Relaxed structures from a DFT study of randomly placed Ti atoms on Al sites in TiAl (P4/mmm); 5.9 per 100 lattice sites, or 12% of the Al sites

They can include metastable forms, forms that only their symmetry keeps from distorting, and reference structures, such as a clean host or a free molecule. Many lattices were held, and may come from another functional. Learned potentials proposed many of the starting structures, and made any amorphous part.

A periodic cell (90 Al and 114 Ti atoms), relaxed in PBEsol with the lattice free:
204
Lattice="-0.0052 11.2726 -7.9952 -14.1071 -2.8124 -3.9985 -5.6466 8.458 11.994" pbc="T T T"
Ti -12.731 7.072 -9.995
Ti -12.712 9.873 -9.981
Ti -9.877 9.872 -9.978
Ti -14.064 2.879 -8
Ti -11.33 5.637 -8.003
Al -14.137 5.673 -8.002
Ti -11.307 8.387 -8.005
Al -14.126 8.456 -8.005
Al -8.469 8.465 -7.994
Al -5.66 8.468 -8.013
Al -14.107 11.267 -8.007
Al -11.289 11.26 -7.994
Al -8.475 11.275 -7.977
Ti -12.725 1.43 -5.999
Ti -12.705 4.234 -6.044
Ti -9.873 4.244 -5.986
Ti -9.858 7.036 -6.033
Ti -7.027 7.046 -5.987
Ti -15.546 7.069 -5.957
Ti -12.718 7.063 -6.019
Ti -4.24 7.068 -6.023
Ti -15.525 9.873 -5.983
Ti -12.725 9.862 -6.02
Ti -9.869 9.871 -5.969
Ti -4.238 9.857 -6.002
Ti -1.46 9.875 -6.046
Ti -15.509 12.659 -6.015
Ti -12.704 12.672 -5.995
Ti -4.232 12.675 -5.999
Ti -7.051 9.869 -5.94
Ti -9.875 12.674 -5.919
Ti -7.059 12.67 -5.929
Al -14.125 0.018 -3.996
Al -11.306 0.017 -3.989
Al -14.116 2.83 -4.006
Al -11.292 2.831 -3.99
Al -8.456 2.833 -3.995
Al -5.652 2.843 -4.005
Al -14.106 5.64 -3.991
Al -11.292 5.635 -4.001
Al -8.454 5.64 -3.994
Al -5.628 5.637 -3.996
Al -2.832 5.655 -3.997
Al -11.291 8.444 -3.993
Al -8.459 8.448 -3.981
Al -5.633 8.448 -3.988
Al -14.118 8.459 -3.982
Al -2.821 8.463 -3.997
Al -16.907 11.281 -3.983
Al -14.115 11.272 -3.984
Al -11.301 11.258 -3.98
Al -5.633 11.263 -3.984
Al -2.816 11.272 -4.001
Al -16.917 14.099 -3.99
Al -14.12 14.082 -3.984
Al -11.305 14.084 -3.978
Al -8.451 14.097 -3.971
Al -5.621 14.087 -3.99
Al -2.813 14.073 -4.006
Ti -8.465 11.281 -3.903
Ti -1.425 4.24 -2.05
Ti -7.062 -1.381 -2.021
Ti -15.512 1.416 -1.983
Ti -12.698 1.429 -2.015
Ti -9.866 1.42 -2.027
Ti -7.061 1.421 -1.989
Ti -4.251 1.438 -2.004
Ti -15.497 4.223 -2.001
Ti -12.69 4.228 -1.984
Ti -9.87 4.219 -2.01
Ti -7.049 4.223 -1.989
Ti -4.246 4.237 -1.97
Ti -15.507 7.042 -2.006
Ti -12.701 7.032 -1.985
Ti -9.882 7 -1.973
Ti -7.037 7.003 -2.001
Ti -4.237 7.048 -1.976
Ti -1.429 7.051 -2.014
Ti -12.728 9.843 -1.992
Ti -9.907 9.822 -1.985
Ti -7.021 9.823 -1.986
Ti -4.203 9.849 -1.993
Ti -15.519 9.869 -1.971
Ti -12.728 12.664 -1.973
Ti -9.905 12.681 -1.997
Ti -7.011 12.686 -1.987
Ti -4.184 12.681 -1.988
Ti -15.545 15.489 -2.021
Ti -12.718 15.489 -1.993
Ti -9.894 15.513 -1.977
Ti -7.011 15.505 -1.988
Ti -4.186 15.466 -1.991
Ti -15.53 12.671 -1.947
Ti -8.471 11.287 -0.082
Al -5.647 0.003 -0.003
Al -2.847 0.013 -0.019
Al -0.023 0.011 -0.009
Al -14.091 2.811 -0.003
Al -11.27 2.799 0.004
Al -8.466 2.811 0.012
Al -5.65 2.813 0.013
Al -2.825 2.829 -0.003
Al -16.93 5.632 0.003
Al -14.11 5.622 0.009
Al -11.277 5.609 0.001
Al -8.454 5.618 0.015
Al -5.64 5.623 0.017
Al -2.815 5.634 0.01
Al -14.112 8.441 0.009
Al -11.295 8.435 -0.002
Al -8.461 8.444 -0.005
Al -5.635 8.441 0.026
Al -2.817 8.449 0.017
Al -16.944 8.461 -0.011
Al -16.952 11.279 -0.003
Al -14.111 11.27 0.004
Al -11.298 11.267 0.008
Al -5.627 11.271 -0.001
Al -2.823 11.275 0.024
Al -16.951 14.101 0.014
Al -14.119 14.097 0.004
Al -11.294 14.09 -0.002
Al -8.462 14.098 -0.014
Al -5.617 14.095 -0.003
Ti -7.051 12.695 1.925
Ti -9.879 15.537 1.933
Ti -7.051 15.518 1.932
Ti -1.431 1.415 1.968
Ti -15.501 4.2 2.035
Ti -12.684 4.201 2.016
Ti -4.21 4.205 1.985
Ti -12.689 7.022 2.013
Ti -9.865 7.009 2.008
Ti -4.212 7.039 2.035
Ti -15.54 7.07 2.005
Ti -18.383 9.891 1.989
Ti -15.542 9.867 1.962
Ti -12.716 9.854 2.037
Ti -9.879 9.882 1.95
Ti -7.059 9.88 1.974
Ti -4.229 9.863 2.044
Ti -18.368 12.687 2.031
Ti -15.531 12.698 1.973
Ti -12.706 12.692 2.011
Ti -9.873 12.677 1.974
Ti -4.228 12.704 2.009
Ti -15.516 15.523 2.025
Ti -12.703 15.523 1.971
Ti -4.23 15.5 2.002
Ti -9.855 4.223 2.054
Ti -7.055 4.223 2.051
Ti -7.061 7.031 2.063
Al -11.288 5.64 4.01
Al -5.612 5.621 4.005
Al -2.806 5.622 3.995
Ti -16.858 5.673 3.999
Ti -14.11 5.651 4.007
Ti -14.138 8.427 3.997
Al -11.296 8.437 3.989
Ti -5.681 8.419 3.981
Al -16.95 8.484 3.995
Al -8.488 8.484 3.992
Ti -11.342 11.24 3.969
Al -16.927 11.279 3.993
Al -14.145 11.28 3.989
Al -8.482 11.3 3.963
Al -5.667 11.281 3.975
Al -14.126 14.103 3.987
Al -11.299 14.102 3.972
Al -8.471 14.117 3.969
Al -5.667 14.103 3.991
Al -8.489 16.926 3.958
Al -5.663 16.923 3.982
Ti -8.421 5.684 4.078
Ti -12.705 9.879 5.937
Ti -9.893 12.71 5.938
Ti -18.334 4.243 5.988
Ti -18.363 7.061 5.991
Ti -15.564 7.078 6.005
Ti -12.71 7.056 5.982
Ti -9.892 7.083 6.035
Ti -7.033 7.102 5.978
Ti -4.192 7.052 5.985
Ti -15.532 9.872 6.026
Ti -9.898 9.929 5.981
Ti -7.067 9.917 5.956
Ti -4.271 9.863 5.962
Ti -12.684 12.691 5.967
Ti -7.068 12.714 6.029
Ti -7.085 15.513 6.013
Ti -8.452 5.649 7.924
Al -14.115 5.649 7.986
Al -16.941 5.654 8.002
Al -11.29 5.659 7.994
Al -5.62 5.653 7.99
Al -14.113 8.471 7.992
Al -11.304 8.488 7.997
Al -8.465 8.488 7.991
Al -5.633 8.485 7.983
Al -8.489 11.299 7.998
Al -5.655 11.301 7.996
Ti -9.885 7.066 9.928
Ti -7.074 7.064 9.962
Ti -7.077 9.892 10.002

A periodic cell (90 Al and 114 Ti atoms), relaxed in PBEsol with the lattice free:
204
Lattice="-0.0103 8.4683 -11.9838 -14.0939 -2.8068 -3.9954 -5.6488 11.2919 7.9851" pbc="T T T"
Ti -9.869 7.074 -14.002
Ti -12.695 7.08 -13.928
Al -14.1 2.865 -12.011
Al -11.277 5.649 -11.989
Al -14.099 5.656 -11.984
Al -8.472 5.679 -11.99
Ti -14.087 8.502 -11.968
Al -11.262 8.472 -11.974
Al -8.466 8.472 -11.978
Al -5.655 8.463 -11.988
Al -2.841 8.491 -11.993
Al -16.909 11.302 -11.97
Ti -1.425 7.067 -10.056
Ti -12.695 4.246 -9.97
Ti -9.878 4.257 -9.989
Ti -15.509 7.04 -10.019
Ti -12.677 7.039 -10.037
Ti -9.867 7.055 -9.962
Ti -7.059 7.066 -9.968
Ti -4.25 7.087 -9.978
Ti -15.501 9.878 -9.955
Ti -12.689 9.85 -9.951
Ti -7.047 9.851 -9.971
Ti -4.238 9.863 -10.001
Ti -15.509 12.725 -9.964
Ti -12.708 12.709 -9.968
Ti -9.842 9.846 -9.943
Ti -1.415 9.882 -9.93
Al -14.101 2.829 -7.987
Al -11.281 2.833 -7.989
Al -8.469 2.84 -7.991
Al -14.095 5.647 -7.98
Al -11.284 5.643 -7.979
Al -8.46 5.637 -7.983
Al -5.654 5.648 -7.987
Al -2.832 5.657 -7.996
Al -14.102 8.45 -7.997
Al -11.276 8.437 -7.963
Al -8.445 8.451 -7.972
Al -5.636 8.471 -7.978
Al -2.831 8.453 -7.986
Al -16.934 11.296 -7.98
Ti -14.128 11.306 -7.989
Al -11.287 11.287 -7.987
Al -8.461 11.277 -7.97
Al -5.629 11.268 -7.982
Al -2.822 11.266 -7.976
Al -11.287 14.144 -8.009
Al -8.458 14.129 -8.012
Ti -5.635 14.112 -7.991
Al -16.941 14.155 -8.002
Al -14.128 14.152 -8.018
Ti -12.702 12.751 -6.051
Ti -18.35 15.555 -6.074
Ti -12.691 1.425 -5.994
Ti -9.879 1.43 -5.985
Ti -7.065 1.429 -6.007
Ti -15.507 4.236 -5.975
Ti -12.685 4.231 -5.985
Ti -9.864 4.23 -5.991
Ti -7.067 4.242 -5.962
Ti -4.24 4.235 -6.027
Ti -1.427 4.252 -6.041
Ti -15.509 7.035 -5.988
Ti -9.869 7.039 -5.958
Ti -7.038 7.035 -6.003
Ti -4.231 7.061 -5.986
Ti -1.407 7.053 -5.977
Ti -15.537 9.888 -6.002
Ti -12.7 9.861 -6.023
Ti -9.855 9.871 -5.957
Ti -7.035 9.866 -5.958
Ti -4.23 9.851 -5.962
Ti -18.354 12.727 -6.004
Ti -15.525 12.719 -6.021
Ti -9.879 12.736 -5.963
Ti -7.05 12.691 -6.021
Ti -4.246 12.684 -6.024
Ti -7.056 15.537 -6.027
Ti -4.275 15.524 -5.993
Ti -15.529 15.582 -6.01
Ti -12.706 15.565 -5.984
Ti -9.92 15.553 -6.002
Ti -12.688 7.038 -5.937
Al -14.097 0.004 -3.984
Al -11.284 0.014 -3.999
Al -8.458 0.021 -4.008
Al -14.093 2.824 -3.989
Al -11.276 2.828 -3.988
Al -8.456 2.821 -3.99
Al -5.638 2.826 -3.993
Al -2.828 2.831 -4.017
Al -0.01 2.837 -4.01
Al -14.106 5.647 -3.972
Al -8.453 5.647 -3.968
Al -5.63 5.639 -3.99
Al -2.817 5.641 -3.994
Al -11.269 5.655 -3.968
Al -5.64 8.441 -3.983
Al -2.814 8.447 -3.986
Al -16.919 8.471 -4.002
Al -14.106 8.474 -4.001
Ti -11.238 8.548 -4.003
Al -8.441 8.457 -3.989
Ti -16.939 11.303 -4.017
Al -14.115 11.317 -4.037
Al -11.335 11.313 -4.019
Ti -8.565 11.301 -3.999
Al -5.665 11.283 -3.996
Al -2.837 11.267 -3.991
Al -16.934 14.141 -4.019
Al -14.113 14.142 -4.02
Ti -11.247 14.087 -4.011
Al -8.468 14.131 -3.994
Al -5.66 14.108 -4.015
Ti -5.684 16.929 -4.018
Al -11.302 16.957 -4.011
Al -8.503 16.961 -4.013
Ti -15.533 9.923 -2.05
Ti -9.88 9.895 -2.063
Ti -12.716 15.545 -2.061
Ti -7.062 -1.382 -2.017
Ti -15.49 1.408 -1.974
Ti -12.682 1.398 -1.969
Ti -9.851 1.396 -2.016
Ti -7.042 1.401 -2.001
Ti -4.229 1.43 -1.982
Ti -1.417 1.435 -2.027
Ti -15.504 4.248 -1.975
Ti -12.686 4.218 -1.954
Ti -7.034 4.226 -1.974
Ti -4.214 4.231 -1.997
Ti -1.413 4.227 -1.988
Ti -4.22 7.039 -1.995
Ti -15.533 7.072 -1.958
Ti -12.688 7.09 -1.996
Ti -9.869 7.069 -1.973
Ti -18.33 9.893 -2.042
Ti -12.712 9.915 -2.032
Ti -7.042 9.879 -2.032
Ti -4.227 9.853 -2.003
Ti -18.332 12.731 -2.049
Ti -15.534 12.724 -2.049
Ti -12.733 12.74 -2.022
Ti -9.887 12.732 -2.02
Ti -7.069 12.684 -1.983
Ti -4.246 12.68 -1.965
Ti -9.915 15.549 -1.998
Ti -7.074 15.544 -1.981
Ti -9.854 4.197 -1.94
Ti -7.026 7.044 -1.938
Al -0.01 0.026 -0.009
Al -14.095 2.833 0.031
Al -11.266 2.814 0.019
Al -8.439 2.804 0.012
Al -5.636 2.823 0.009
Al -2.813 2.826 0.008
Ti -14.061 5.643 0.01
Ti -8.494 5.632 0.023
Al -5.641 5.637 0.034
Al -2.821 5.634 0.014
Al -16.921 5.675 0.007
Ti -11.289 5.66 -0.015
Al -16.944 8.5 -0.009
Al -14.114 8.498 -0.015
Al -11.288 8.485 -0.02
Al -8.464 8.478 0.002
Al -5.634 8.46 0.007
Al -2.828 8.458 0.008
Al -16.933 11.322 -0.029
Al -14.128 11.316 -0.017
Al -11.3 11.309 -0.013
Al -8.476 11.294 -0.024
Al -5.652 11.282 -0.004
Al -11.304 14.136 -0.02
Ti -8.47 14.125 -0.01
Al -5.661 14.116 -0.013
Ti -15.519 7.107 1.944
Ti -9.89 12.718 1.938
Ti -9.849 4.209 1.965
Ti -7.034 4.219 2.027
Ti -18.348 7.105 2.049
Ti -12.698 7.113 1.954
Ti -9.884 7.097 1.966
Ti -7.042 7.073 2.008
Ti -4.219 7.057 2.048
Ti -18.345 9.92 1.965
Ti -15.534 9.924 1.991
Ti -12.709 9.928 1.984
Ti -9.885 9.921 2.007
Ti -7.052 9.9 1.99
Ti -4.253 9.882 1.984
Ti -7.084 12.702 1.954
Ti -4.215 4.229 2.054
Al -16.926 8.518 3.977
Al -14.112 8.501 3.974
Al -11.303 8.508 3.974
Al -8.47 8.502 3.985
Al -5.645 8.485 4.008
Al -11.294 11.326 3.977
Al -8.475 11.316 3.984
Al -5.658 11.3 3.984
Ti -9.9 9.914 5.956
Ti -7.075 9.91 6.028

A periodic cell (90 Al and 114 Ti atoms), relaxed in PBEsol with the lattice free:
204
Lattice="11.2821 8.45 -3.9932 -5.6553 11.2863 7.988 8.4692 -2.8269 11.9796" pbc="T T T"
Ti 9.884 7.05 -2.007
Ti 9.9 9.855 -1.997
Al 2.824 2.815 -0.002
Al 5.644 5.619 -0.023
Al 8.463 5.639 -0.007
Al 5.643 8.438 0.008
Al 8.48 8.445 -0.008
Al 11.293 8.446 -0.008
Al 8.493 11.261 0.007
Ti 8.468 14.111 0.083
Ti 1.424 1.405 1.995
Ti 4.235 1.402 1.978
Ti 1.418 4.217 1.975
Ti 4.23 4.212 1.989
Ti 7.051 4.217 1.986
Ti 9.87 4.241 1.965
Ti 1.413 7.016 1.979
Ti 4.235 7.026 2.006
Ti 7.058 7.04 2.012
Ti 9.88 7.04 1.993
Ti 12.673 7.046 1.99
Ti 15.505 7.049 2.024
Ti 4.249 9.844 2.04
Ti 7.062 9.828 2.005
Ti 9.905 9.826 1.998
Ti 12.695 9.85 1.995
Ti 9.906 12.647 2.007
Ti 7.054 12.663 1.975
Ti 7.031 15.521 2.023
Ti 8.457 14.079 3.935
Al 2.824 0.003 3.992
Al 0.024 2.808 3.999
Al 2.833 2.806 3.992
Al 5.64 2.822 3.988
Al 8.447 2.823 3.977
Al 0.014 5.617 4.008
Al 2.824 5.626 3.992
Al 5.638 5.643 3.99
Al 8.459 5.635 3.988
Al 11.267 5.634 3.995
Al 14.091 5.643 3.996
Al 0.013 8.443 3.997
Al 2.819 8.419 3.997
Al 8.456 8.45 3.999
Al 11.279 8.445 4.007
Ti 5.607 8.499 3.996
Al 14.099 8.454 4.018
Ti 2.849 11.216 4.001
Al 5.664 11.28 4.003
Al 8.471 11.258 4.001
Al 11.296 11.255 4.01
Al 2.823 14.094 3.987
Al 5.635 14.098 3.994
Al 5.621 16.933 3.991
Ti -1.42 9.895 5.948
Ti 7.035 15.515 5.924
Ti 9.858 15.505 5.945
Ti 4.234 1.405 6.027
Ti 7.042 1.419 6.027
Ti 1.448 4.208 6.009
Ti 4.228 4.222 5.993
Ti 7.052 4.229 5.993
Ti 9.853 4.232 5.994
Ti 12.667 4.224 6.032
Ti 1.427 7.027 6.009
Ti 4.234 7.02 5.982
Ti 7.048 7.043 5.968
Ti 9.861 7.033 6.002
Ti 12.665 7.046 6.046
Ti -1.383 7.056 5.997
Ti 15.518 7.062 5.999
Ti 7.061 9.846 5.993
Ti 1.409 9.863 5.979
Ti 4.232 9.863 5.962
Ti 9.875 9.853 6.019
Ti -1.44 12.686 5.964
Ti 1.413 12.678 5.964
Ti 4.215 12.696 5.967
Ti 7.06 12.702 5.984
Ti 9.873 12.686 5.96
Ti 1.397 15.514 5.951
Ti 4.22 15.52 6.006
Ti 7.042 18.346 5.985
Ti 12.683 9.857 6.061
Ti 5.632 -0.024 7.995
Al 8.464 0.016 7.982
Al 2.828 2.814 8.005
Al 5.642 2.815 7.995
Al 8.469 2.819 7.987
Al 11.263 2.812 7.994
Ti 14.091 2.829 8.003
Al 0.004 5.633 7.993
Al 2.819 5.628 8
Al 5.641 5.62 7.997
Al 8.45 5.628 7.994
Al 11.265 5.624 7.998
Al 14.099 5.623 7.992
Al 16.93 5.634 7.99
Al 2.809 8.446 7.993
Al 5.627 8.444 7.979
Al 8.461 8.44 8.013
Al 11.282 8.436 8.002
Ti 14.117 8.417 7.991
Al -2.824 8.472 7.982
Al -0.004 8.46 7.989
Al 16.936 8.453 7.986
Al -2.833 11.286 7.972
Al -0.014 11.282 7.982
Al 2.808 11.281 7.972
Al 5.628 11.287 7.995
Al 8.455 11.283 7.984
Al 11.279 11.278 8
Al 14.117 11.262 7.998
Al -0.013 14.096 7.976
Al 2.802 14.104 7.983
Al 5.623 14.119 7.974
Al 8.444 14.123 7.96
Al 11.275 14.102 7.987
Al 5.632 16.93 7.975
Al 8.444 16.933 7.975
Ti 7.069 1.415 9.94
Ti 12.7 7.03 9.946
Ti 7.065 -1.4 9.954
Ti 4.245 1.405 9.989
Ti 9.862 1.411 10.015
Ti 12.687 1.402 9.956
Ti 1.415 4.235 9.998
Ti 4.236 4.246 10.004
Ti 7.05 4.224 9.996
Ti 9.858 4.214 10.007
Ti 12.689 4.207 9.963
Ti 15.526 4.207 9.952
Ti 1.411 7.049 9.997
Ti 4.218 7.033 9.968
Ti 7.044 7.027 10.012
Ti 9.856 7.024 10.013
Ti 15.528 7.033 9.959
Ti 12.714 9.848 9.968
Ti -1.42 9.89 9.979
Ti 1.39 9.875 9.974
Ti 4.2 9.873 9.998
Ti 7.024 9.865 10.005
Ti 9.862 9.862 10.01
Ti 15.554 9.856 10.018
Ti 1.382 12.695 9.959
Ti 4.209 12.692 10.005
Ti 7.017 12.721 9.964
Ti 9.857 12.722 9.977
Ti 12.696 12.695 10.011
Ti 7.027 15.537 9.977
Ti 9.839 15.509 10
Al 8.479 -2.813 11.975
Al 8.468 -0.008 11.985
Al 5.658 2.806 11.999
Al 8.459 2.809 11.989
Al 11.288 2.799 11.979
Al 2.822 5.639 11.986
Al 5.639 5.644 11.988
Al 8.455 5.64 11.988
Al 11.286 5.614 11.981
Al 5.623 8.447 11.986
Al 11.278 8.439 11.984
Al 14.111 8.443 11.964
Al -0.025 8.473 11.967
Al 2.807 8.465 11.975
Ti 8.452 8.557 11.97
Ti 5.686 11.24 11.955
Al -0.012 11.292 11.988
Al 2.809 11.288 11.968
Al 8.456 11.317 11.969
Ti 11.232 11.269 11.968
Al 14.097 11.266 11.976
Al 5.619 14.108 11.964
Al 8.434 14.105 11.985
Ti 11.249 14.052 11.976
Al 14.094 14.099 11.979
Al 11.269 16.903 11.981
Ti 4.211 12.707 13.911
Ti 12.682 12.692 13.929
Ti 7.076 1.406 14.035
Ti 4.26 4.231 14.007
Ti 7.055 4.197 14.026
Ti 1.391 7.048 13.972
Ti 7.043 7.043 14.002
Ti 9.876 7.027 13.972
Ti 4.212 7.05 14.018
Ti 9.896 9.838 13.953
Ti 1.379 9.89 14.001
Ti 4.215 9.889 13.967
Ti 7.014 9.853 13.954
Ti 12.689 9.856 13.981
Ti 7.004 12.712 13.989
Ti 9.848 12.712 13.999
Ti 9.85 15.482 13.994
Ti 12.685 15.498 13.967
Al 5.637 5.636 15.983
Al 2.796 8.473 15.967
Ti 5.65 8.457 15.97
Al 8.472 8.452 15.959
Al 5.605 11.287 15.961
Al 8.446 11.278 15.975
Al 11.273 14.089 15.97
Ti 4.225 7.087 17.934
Ti 4.232 9.882 17.942
